Relaxed structures from a DFT study of antisite disorder in Al3Ir (P63/mmc); long-range order parameter 0.00, where 1 is ordered and 0 random

They can include metastable forms, forms that only their symmetry keeps from distorting, and reference structures, such as a clean host or a free molecule. Many lattices were held, and may come from another functional. Learned potentials proposed many of the starting structures, and made any amorphous part.

A periodic cell (144 Al and 48 Ir atoms), relaxed in PBEsol with the lattice free:
192
Lattice="-6.494 11.0436 0.2998 13.165 7.4646 0.0197 0.1624 -0.3214 -15.6189" pbc="T T T"
Al 5.802 8.617 -15.448
Ir 10.088 7.271 -15.239
Al 3.988 5.048 -15.072
Al 12.635 7.508 -15.105
Al 11.341 9.856 -15.112
Al -0.542 7.354 -14.953
Ir 9.433 11.315 -14.998
Al -4.203 11.927 -14.987
Ir -5.077 9.408 -14.857
Al 4.977 12.814 -14.812
Al 6.193 15.207 -14.829
Al 0.262 4.597 -14.741
Ir 0.221 12.746 -14.712
Al 3.361 15.632 -14.674
Al 6.93 4.237 -14.508
Al 3.517 7.873 -14.395
Al 1.768 10.62 -14.389
Al 8.919 14.403 -14.327
Al 6.996 10.773 -14.217
Ir 0.399 2.172 -14.023
Ir 5.779 6.511 -13.859
Al 9.211 9.062 -13.675
Al -3.084 9.805 -13.579
Al -2.13 5.368 -13.521
Al 8.405 6.534 -13.497
Ir 2.854 12.75 -13.397
Al 4.269 10.617 -13.25
Al 2.615 2.917 -13.217
Al 11.328 6.105 -13.2
Al -0.607 9.319 -13.203
Al -1.757 12.046 -13.249
Al 2.175 5.811 -13.114
Al 6.952 13.133 -12.975
Ir 4.954 14.647 -12.826
Al -5.433 10.917 -12.687
Al 6.514 8.57 -12.609
Al 8.978 11.417 -12.55
Al 4.752 4.583 -12.492
Al 11.787 8.76 -12.473
Al 0.118 13.505 -12.279
Al 7.36 15.719 -12.27
Ir 0.163 4.434 -12.226
Al 2.334 8.938 -12.177
Ir 0.816 11.025 -12.168
Al -0.219 6.879 -12.147
Al 2.567 15.242 -12.038
Ir 9.125 13.81 -11.749
Al 4.337 7.201 -11.457
Al -2.532 8.275 -11.512
Ir 4.256 2.362 -11.34
Al 6.838 6.082 -11.252
Al 6.604 10.997 -11.308
Al 4.259 12.583 -11.343
Ir 0.907 1.666 -11.215
Al -2.092 4.585 -11.016
Al 10.094 6.814 -11.015
Al 9.129 9.324 -10.983
Al -3.093 10.977 -11.037
Ir 4.519 9.725 -10.863
Ir 1.866 6.7 -10.748
Ir 1.875 13.331 -10.667
Al 2.277 4.001 -10.628
Al 0.111 9.174 -10.579
Ir 6.49 13.362 -10.361
Al 4.855 15.431 -10.445
Al 6.75 17.644 -10.287
Ir 4.585 5.116 -10.067
Al 2.258 11.03 -10.053
Al 6.522 3.554 -9.986
Al 6.563 8.475 -9.952
Al 11.869 9.566 -10.007
Al -0.463 11.807 -9.882
Ir 8.706 5.041 -9.828
Al 0.078 5.211 -9.772
Al 8.736 12.251 -9.843
Al 8.15 15.066 -9.617
Al 2.709 8.638 -9.464
Al 2.637 1.645 -9.405
Ir -1.988 9.304 -9.312
Al -2.293 6.753 -9.212
Ir 4.296 12.094 -8.86
Al 6.546 5.941 -8.554
Al 9.369 7.453 -8.616
Al -4.282 9.965 -8.615
Ir 0.566 3.043 -8.539
Al 3.291 6.361 -8.407
Al 0.658 7.443 -8.401
Al 2.524 13.761 -8.354
Ir 4.967 16.982 -8.43
Al 0.084 0.397 -8.258
Al 8.932 10.121 -8.337
Al 6.678 11.773 -8.315
Al -1.922 4.141 -8.236
Al 4.792 9.645 -8.248
Ir 0.584 10.001 -8.163
Ir -1.53 13.498 -8.106
Al 5.473 14.335 -8.142
Al 2.744 3.639 -7.678
Ir 11.237 9.163 -7.633
Al -1.976 11.117 -7.605
Ir -3.802 7.787 -7.429
Al 6.952 8.378 -7.367
Al 2.664 10.991 -7.26
Al 0.249 5.065 -7.139
Al 8.982 12.824 -7.109
Al 2.741 16.052 -7.065
Ir 2.851 8.43 -6.979
Al -1.382 8.482 -6.961
Al 6.77 3.717 -6.924
Ir 4.571 4.947 -6.827
Al 0.285 12.164 -6.845
Al 6.906 16.149 -6.789
Ir -4.289 12.081 -6.681
Al 10.988 6.753 -6.321
Al 4.731 12.178 -6.324
Al 4.945 7.37 -6.171
Ir 9.031 8.603 -6.247
Al 0.124 2.406 -6.14
Ir 7.197 6.051 -6.065
Al 7.558 10.679 -6.02
Al 4.434 2.46 -5.943
Ir -1.999 5.755 -5.943
Al -3.78 9.756 -5.915
Ir 0.547 7.085 -5.818
Al 10.56 10.772 -5.693
Al 6.781 13.644 -5.706
Al 2.793 6.136 -5.491
Al 2.388 13.399 -5.51
Al 1.135 9.53 -5.426
Al 4.135 9.671 -5.138
Al -3.954 7.222 -4.969
Al -6.083 10.816 -4.972
Ir 6.55 8.765 -4.744
Al -1.607 10.643 -4.717
Ir 3.372 15.819 -4.706
Al 0.083 4.89 -4.575
Ir 11.468 8.638 -4.611
Al 5.177 5.161 -4.462
Al 8.838 7.044 -4.369
Al -1.291 7.882 -4.39
Ir 8.608 12.284 -4.408
Al -3.985 12.339 -4.176
Al 0.117 12.644 -4.123
Al 4.625 13.827 -4.107
Al 7.753 4.489 -3.866
Al 6.124 11.272 -3.942
Al 9.133 9.77 -3.715
Al -2.287 5.378 -3.469
Al 0.123 2.482 -3.449
Al -4.107 9.46 -3.351
Al 5.006 17.225 -3.421
Al 4.378 2.916 -3.277
Al 1.295 7.108 -3.32
Al 2.722 11.102 -3.341
Al 4.464 7.414 -3.242
Ir 6.82 6.468 -2.886
Al 0.095 9.843 -2.873
Ir 2.193 13.42 -2.946
Al 6.966 13.587 -2.822
Ir 4.677 9.757 -2.563
Ir -3.842 7.131 -2.415
Al 6.97 8.805 -2.306
Ir 2.326 2.101 -2.096
Al -2.478 11.286 -2.123
Al 2.57 4.661 -2.033
Al 11.275 8.6 -2.04
Al -0.179 5.199 -1.886
Al -1.25 7.73 -1.869
Al 8.847 12.004 -1.852
Al 9.308 6.478 -1.768
Ir 4.728 12.785 -1.816
Al 3.981 15.142 -1.758
Al 5.399 4.892 -1.686
Al 2.408 8.865 -1.636
Al -5.529 10.975 -1.59
Al 0.027 13.389 -1.575
Al 7.354 15.723 -1.349
Ir 1.261 11.169 -1.173
Al 6.418 11.106 -1.146
Ir 5.375 17.217 -1.02
Al 0.322 2.822 -0.85
Al 8.878 9.526 -0.789
Ir 1.434 15.455 -0.828
Al -3.276 9.072 -0.702
Al -2.499 5.901 -0.518
Al 3.714 10.839 -0.5
Al 7.145 6.802 -0.353
Al 4.238 2.752 -0.318
Al 1.684 6.709 -0.308
Al 2.459 13.26 -0.31
Ir 7.116 13.331 -0.162
Al -0.92 10.711 -0.05

A periodic cell (144 Al and 48 Ir atoms), relaxed in PBEsol with the lattice free:
192
Lattice="-6.3788 -11.1052 0.121 -12.8965 7.4823 0.2378 -1.841 -3.7007 -15.7781" pbc="T T T"
Al -6.161 -3.852 -15.431
Al -10.702 -11.007 -15.19
Ir -12.874 -9.531 -15.238
Al -2.071 -3.553 -15.235
Al -14.8 -5.934 -15.109
Al -10.332 -5.474 -15.062
Ir -16.845 -7.933 -15.032
Al -8.247 -7.479 -15.031
Al -9.622 0.776 -14.981
Al -13.082 -2.492 -14.816
Al -16.851 -2.753 -14.615
Al -8.372 -10.175 -14.45
Al -19.074 -4.374 -14.461
Ir -5.945 -6.266 -14.449
Al -10.42 -2.865 -14.264
Al -12.396 -7.169 -14.238
Al -14.525 1.368 -14.152
Al -6.085 -8.796 -13.951
Al -7.495 -0.416 -13.971
Ir -10.293 -8.736 -13.831
Al -12.335 -0.106 -13.786
Al -18.967 -8.009 -13.732
Al -5.414 -1.954 -13.658
Al -14.68 -8.321 -13.609
Al -8.05 -4.951 -13.63
Al -8.593 -12.611 -13.491
Al -4.428 -4.476 -13.476
Al -16.755 -5.93 -13.408
Al -12.216 -4.608 -13.391
Ir -14.601 -1.142 -13.292
Al -16.767 0.195 -13.181
Ir -10.063 -0.711 -12.981
Al -14.929 -3.649 -12.879
Ir -14.174 -5.985 -12.702
Al -12.327 -9.644 -12.614
Al -10.648 1.767 -12.602
Al -10.266 -6.426 -12.481
Al -8.362 -8.468 -12.287
Al -8.28 -2.454 -12.296
Al -6.823 -10.931 -12.18
Al -14.691 3.303 -12.093
Al -10.291 -11.117 -11.969
Al -6.056 -6.548 -11.954
Ir -3.723 -2.628 -11.976
Al -17.176 -2.382 -11.997
Al -12.077 -2.262 -11.997
Al -18.902 -6.032 -11.852
Ir -6.378 -0.809 -11.676
Al -8.307 0.873 -11.564
Al -14.217 0.602 -11.504
Al -15.528 -7.426 -11.212
Al -12.739 -7.392 -11.099
Al -7.888 -4.82 -11.004
Ir -6.317 -8.797 -10.858
Ir -12.104 -4.787 -10.892
Ir -10.423 -8.706 -10.85
Al -4.355 -4.759 -10.764
Al -8.164 -12.734 -10.689
Al -14.675 -1.97 -10.701
Ir -16.504 -0.242 -10.607
Al -12.482 2.436 -10.647
Al -9.898 -0.978 -10.503
Al -14.576 -4.736 -10.38
Al -17.207 -4.874 -10.209
Al -8.395 -10.19 -10.121
Al -10.473 -6.369 -9.834
Ir -8.025 -2.581 -9.793
Al -11.851 -10.506 -9.662
Al -8.099 -7.505 -9.722
Al -10.239 -3.701 -9.705
Al -4.098 -2.208 -9.476
Al -12.7 -2.868 -9.239
Al -17.366 -2.435 -9.245
Ir -7.971 0.275 -9.166
Al -15.183 1.537 -9.217
Al -5.291 -6.924 -9.134
Al -12.675 0.08 -9.123
Al -14.207 -8.351 -9.041
Al -16.744 -7.244 -9
Al -19.244 -6.291 -8.898
Al -6.358 -4.104 -8.876
Al -12.753 -6.046 -8.689
Ir -8.571 -5.319 -8.673
Al -10.177 1.122 -8.619
Al -10.276 -8.839 -8.314
Ir -4.043 -4.549 -8.298
Al -6.681 -9.404 -8.154
Ir -10.753 -1.595 -8.197
Al -6.466 -1.427 -8.153
Al -15.589 -0.882 -8.204
Al -8.101 -11.939 -8.086
Ir -12.186 2.567 -8.098
Al -15.125 -5.919 -7.583
Al -17.789 -4.581 -7.464
Al -8.757 -3.079 -7.503
Ir -4.208 -0.228 -7.53
Al -14.858 -3.316 -7.397
Al -14.694 3.474 -7.429
Ir -8.283 -7.591 -7.208
Al -6.438 1.127 -7.168
Al -10.539 -6.412 -7.069
Ir -6.204 -5.879 -7.083
Ir -14.156 0.746 -7.084
Al -12.901 -1.425 -6.886
Al -4.241 -2.576 -6.718
Al -3.733 -6.446 -6.556
Ir -17.221 -2.327 -6.554
Al -8.856 -0.414 -6.633
Al -8.738 -9.811 -6.45
Al -10.979 -3.689 -6.361
Al -10.824 3.987 -6.39
Ir -13.153 5.053 -6.355
Al -11.354 0.78 -6.294
Al -13.006 -5.336 -6.151
Al -6.586 -3.6 -6.015
Al -6.07 -8.079 -5.873
Ir -8.77 -5.045 -5.834
Al -2.3 -1.161 -5.62
Ir -6.463 -1.104 -5.634
Al -15.192 -1.118 -5.467
Al -13.125 2.567 -5.53
Al -8.566 1.952 -5.448
Al -12.503 -7.879 -5.162
Ir -14.918 -6.703 -5.207
Ir -4.532 -4.559 -5.167
Ir -10.961 -1.501 -5.206
Al -16.154 -4.28 -5.054
Al -4.608 0.695 -5.077
Al -19.08 -3.686 -5.003
Al -13.198 -2.934 -4.753
Al -8.618 -2.552 -4.782
Al -8.662 -7.633 -4.703
Al -6.715 -5.702 -4.419
Al -2.376 -3.72 -4.414
Al -10.651 -5.802 -4.323
Ir -14.893 1.149 -4.341
Al -10.865 2.506 -4.082
Ir -8.532 -10.154 -4.036
Al -4.866 -2.262 -4.015
Al -17.266 -1.937 -3.867
Al -12.635 -0.204 -3.905
Al -12.656 4.953 -3.848
Al -9.749 0.061 -3.741
Al -13.342 -5.354 -3.53
Al -6.945 0.235 -3.547
Ir -6.361 -7.985 -3.377
Ir -10.794 -8.217 -3.295
Al -16.196 -6.217 -3.212
Al -4.254 -6.038 -3.223
Al -10.789 -3.207 -3.231
Al -2.269 -1.157 -2.963
Ir -8.538 -4.458 -2.905
Ir -17.536 -4.218 -2.829
Al -15.04 -0.819 -2.737
Al -13.31 2.114 -2.723
Al -8.365 2.533 -2.658
Al -6.529 -10.26 -2.383
Al -4.337 0.628 -2.302
Al -5.984 -3.865 -2.053
Al -8.443 -2.262 -2.059
Al -8.594 -8.53 -2.011
Al -12.924 -2.319 -2.028
Al -15.193 -3.767 -1.9
Ir -11.54 3.698 -1.925
Ir -14.393 4.19 -1.873
Al -9.965 -6.268 -1.815
Al -7.172 -6.287 -1.731
Ir -4.21 -1.84 -1.621
Al -10.829 1.311 -1.648
Al -12.277 -7.293 -1.455
Ir -14.442 -6.251 -1.503
Ir -8.498 0.092 -1.485
Al -17.368 -0.571 -1.357
Ir -15.173 1.312 -1.28
Al -12.699 5.862 -1.191
Ir -2.16 0.413 -0.957
Al -10.692 -1.38 -0.803
Al -6.406 -1.244 -0.782
Al -13.077 0.048 -0.802
Al -12.734 -4.596 -0.694
Al -3.471 -4.073 -0.738
Ir -5.073 -5.838 -0.553
Al -9.015 -4.345 -0.4
Al -17.181 -3.105 -0.386
Al -6.765 1.517 -0.347
Ir -6.584 -8.545 -0.241
Ir -4.389 2.292 -0.249
Al -10.263 5.07 -0.244
Al -2.075 -1.926 -0.066
Ir -15.213 -1.368 -0.125
Ir -9.296 2.626 -0.112
Al -13.305 2.844 -0.054
